Relaxed crystal structures

CsDy2Cu3S5 (Cmcm), relaxed in r2SCAN:
{"group": "Cmcm", "cell": {"a": 3.948, "b": 14.008, "c": 16.818}, "sites": [["Cs", "4c", 0, 0.4371, 0.25], ["Dy", "8f", 0, 0.3074, 0.5917], ["Cu", "8f", 0, 0.0833, 0.5356], ["Cu", "4c", 0, 0.1579, 0.25], ["S", "8f", 0, 0.3316, 0.0679], ["S", "8f", 0, 0.0621, 0.1076], ["S", "4c", 0, 0.7303, 0.25]]}

CsDy2Cu3S5 (Cmc21), relaxed in r2SCAN:
{"group": "Cmc2_1", "cell": {"a": 3.946, "b": 13.997, "c": 17.047}, "sites": [["Cs", "4a", 0, 0.4386, 0.25], ["Dy", "4a", 0, 0.3154, 0.5933], ["Dy", "4a", 0, 0.2998, 0.9127], ["Cu", "4a", 0, 0.0923, 0.5377], ["Cu", "4a", 0, 0.1625, 0.2798], ["Cu", "4a", 0, 0.078, 0.9664], ["S", "4a", 0, 0.3238, 0.07], ["S", "4a", 0, 0.3381, 0.434], ["S", "4a", 0, 0.0537, 0.1033], ["S", "4a", 0, 0.0689, 0.396], ["S", "4a", 0, 0.7267, 0.2505]]}

PbDyCuS3 (Pnma), relaxed in r2SCAN:
{"group": "Pnma", "cell": {"a": 10.251, "b": 3.913, "c": 12.988}, "sites": [["Pb", "4c", 0.7806, 0.25, 0.0002], ["Dy", "4c", 0.0198, 0.25, 0.7403], ["Cu", "4c", 0.233, 0.25, 0.2216], ["S", "4c", 0.0469, 0.25, 0.1188], ["S", "4c", 0.4061, 0.25, 0.1086], ["S", "4c", 0.2655, 0.25, 0.8258]]}

CsDySiS4 (P212121), relaxed in r2SCAN:
{"group": "P2_12_12_1", "cell": {"a": 17.793, "b": 6.706, "c": 6.369}, "sites": [["Cs", "4a", 0.2185, 0.7576, 0.7399], ["Dy", "4a", 0.0218, 0.2285, 0.0415], ["Si", "4a", 0.0813, 0.2673, 0.5401], ["S", "4a", 0.0925, 0.0035, 0.3548], ["S", "4a", 0.1021, 0.4974, 0.3174], ["S", "4a", 0.9702, 0.3242, 0.6436], ["S", "4a", 0.1525, 0.2625, 0.803]]}

PbDyBiS4 (Pnma), relaxed in r2SCAN:
{"group": "Pnma", "cell": {"a": 12.198, "b": 4.011, "c": 14.615}, "sites": [["Dy", "4c", 0.0761, 0.25, 0.3994], ["Bi", "4c", 0.0679, 0.25, 0.8885], ["Pb", "4c", 0.225, 0.25, 0.6657], ["S", "4c", 0.3705, 0.25, 0.019], ["S", "4c", 0.275, 0.25, 0.3117], ["S", "4c", 0.0792, 0.25, 0.0858], ["S", "4c", 0.9995, 0.25, 0.709]]}

Dy4Ge3S12 (R3c), relaxed in r2SCAN:
{"group": "R3c", "cell": {"a": 19.151, "c": 7.729}, "sites": [["Dy", "6a", 0, 0, 0.985], ["Dy", "18b", 0.0091, 0.2367, 0.208], ["Ge", "18b", 0.1982, 0.1864, 0.1549], ["S", "18b", 0.1496, 0.3789, 0.1482], ["S", "18b", 0.1221, 0.0563, 0.2344], ["S", "18b", 0.1137, 0.204, 0.994], ["S", "18b", 0.3967, 0.0584, 0.1942]]}

Dy3BiGe3S12 (R3c), relaxed in r2SCAN:
{"group": "R3c", "cell": {"a": 19.311, "c": 7.776}, "sites": [["Bi", "6a", 0, 0, 0], ["Dy", "18b", 0.0106, 0.2384, 0.1836], ["Ge", "18b", 0.1992, 0.1876, 0.1299], ["S", "18b", 0.1481, 0.3793, 0.1213], ["S", "18b", 0.127, 0.059, 0.2185], ["S", "18b", 0.116, 0.2069, 0.9731], ["S", "18b", 0.3969, 0.0589, 0.1702]]}

Dy4Ge3Se3S9 (R3c), relaxed in r2SCAN:
{"group": "R3c", "cell": {"a": 19.312, "c": 7.827}, "sites": [["Dy", "6a", 0, 0, 0.985], ["Dy", "18b", 0.0048, 0.237, 0.2085], ["Ge", "18b", 0.1998, 0.1853, 0.1579], ["S", "18b", 0.1476, 0.3766, 0.1521], ["S", "18b", 0.1234, 0.0561, 0.2346], ["Se", "18b", 0.1112, 0.2036, 0.9889], ["S", "18b", 0.3981, 0.057, 0.1958]]}

PbDy2Si2S8 (C2/c), relaxed in r2SCAN:
{"group": "C2/c", "cell": {"a": 15.691, "b": 8.644, "c": 10.392, "beta": 122.8}, "sites": [["Pb", "4e", 0, 0.0819, 0.75], ["Dy", "8f", 0.1538, 0.5921, 0.7523], ["Si", "8f", 0.9027, 0.7473, 0.4782], ["S", "8f", 0.8101, 0.7367, 0.2354], ["S", "8f", 0.0503, 0.8332, 0.5694], ["S", "8f", 0.9197, 0.5167, 0.5612], ["S", "8f", 0.8278, 0.8908, 0.5515]]}

Dy3BiGe3S12 (Cc), relaxed in r2SCAN:
{"group": "Cc", "cell": {"a": 12.321, "b": 19.093, "c": 7.857, "beta": 115.36}, "sites": [["Dy", "4a", 0, -0.0029, 0.985], ["Dy", "4a", 0.6523, 0.8868, 0.9362], ["Dy", "4a", 0.327, 0.8705, 0.4276], ["Bi", "4a", 0.018, 0.2347, 0.1905], ["Ge", "4a", 0.7084, 0.102, 0.9461], ["Ge", "4a", 0.9665, 0.8114, 0.1304], ["Ge", "4a", 0.2928, 0.0865, 0.3502], ["S", "4a", 0.4271, 0.9519, 0.759], ["S", "4a", 0.3126, 0.727, 0.3813], ["S", "4a", 0.2189, 0.3072, 0.2752], ["S", "4a", 0.9005, 0.0903, 0.161], ["S", "4a", 0.8967, 0.9153, 0.1716], ["S", "4a", 0.1806, 0.9937, 0.3521], ["S", "4a", 0.6753, 0.0116, 0.7603], ["S", "4a", 0.119, 0.8449, 0.0757], ["S", "4a", 0.1566, 0.141, 0.0971], ["S", "4a", 0.8931, 0.3677, 0.1299], ["S", "4a", 0.4845, 0.774, 0.8359], ["S", "4a", 0.5802, 0.8594, 0.5573]]}

Dy3BiGe3S12 (P1), relaxed in r2SCAN:
{"group": "P1", "cell": {"a": 12.263, "b": 11.364, "c": 7.85, "alpha": 103.7, "beta": 115.37, "gamma": 57.81}, "sites": [["Dy", "1a", 0, 0, 0.985], ["Dy", "1a", -0.0068, 0.0023, 0.4797], ["Bi", "1a", 0.7324, 0.8021, 0.9271], ["Dy", "1a", 0.5371, 0.2336, 0.4418], ["Dy", "1a", 0.4532, 0.737, 0.412], ["Dy", "1a", 0.2087, 0.2527, 0.932], ["Bi", "1a", 0.8024, 0.4598, 0.2077], ["Dy", "1a", 0.2226, 0.5354, 0.6745], ["Ge", "1a", 0.6062, 0.212, 0.9459], ["Ge", "1a", 0.8214, 0.7903, 0.4634], ["Ge", "1a", 0.164, 0.6151, 0.1206], ["Ge", "1a", 0.7835, 0.3759, 0.6405], ["Ge", "1a", 0.2141, 0.1655, 0.3515], ["Ge", "1a", 0.3783, 0.8186, 0.8469], ["S", "1a", 0.4604, 0.9107, 0.7439], ["S", "1a", 0.3868, 0.0898, 0.2616], ["S", "1a", 0.5931, 0.4519, 0.3886], ["S", "1a", 0.0683, 0.5297, 0.8554], ["S", "1a", 0.9421, 0.6002, 0.3247], ["S", "1a", 0.5112, 0.3901, 0.7698], ["S", "1a", 0.8124, 0.1827, 0.1636], ["S", "1a", 0.0021, 0.8157, 0.676], ["S", "1a", 0.9921, 0.8223, 0.1641], ["S", "1a", 0.8117, 0.1698, 0.6739], ["S", "1a", 0.1871, 0.9843, 0.3494], ["S", "1a", 0.1765, 0.0074, 0.8493], ["S", "1a", 0.6711, 0.0256, 0.7652], ["S", "1a", 0.7072, 0.9742, 0.287], ["S", "1a", 0.2926, 0.6698, 0.0664], ["S", "1a", 0.9712, 0.3018, 0.5833], ["S", "1a", 0.0239, 0.278, 0.1017], ["S", "1a", 0.304, 0.7053, 0.5953], ["S", "1a", 0.534, 0.736, 0.1277], ["S", "1a", 0.2639, 0.2643, 0.6269], ["S", "1a", 0.7189, 0.5392, 0.8526], ["S", "1a", 0.2575, 0.4488, 0.3223], ["S", "1a", 0.7217, 0.7175, 0.5659], ["S", "1a", 0.4512, 0.2675, 0.0646]]}
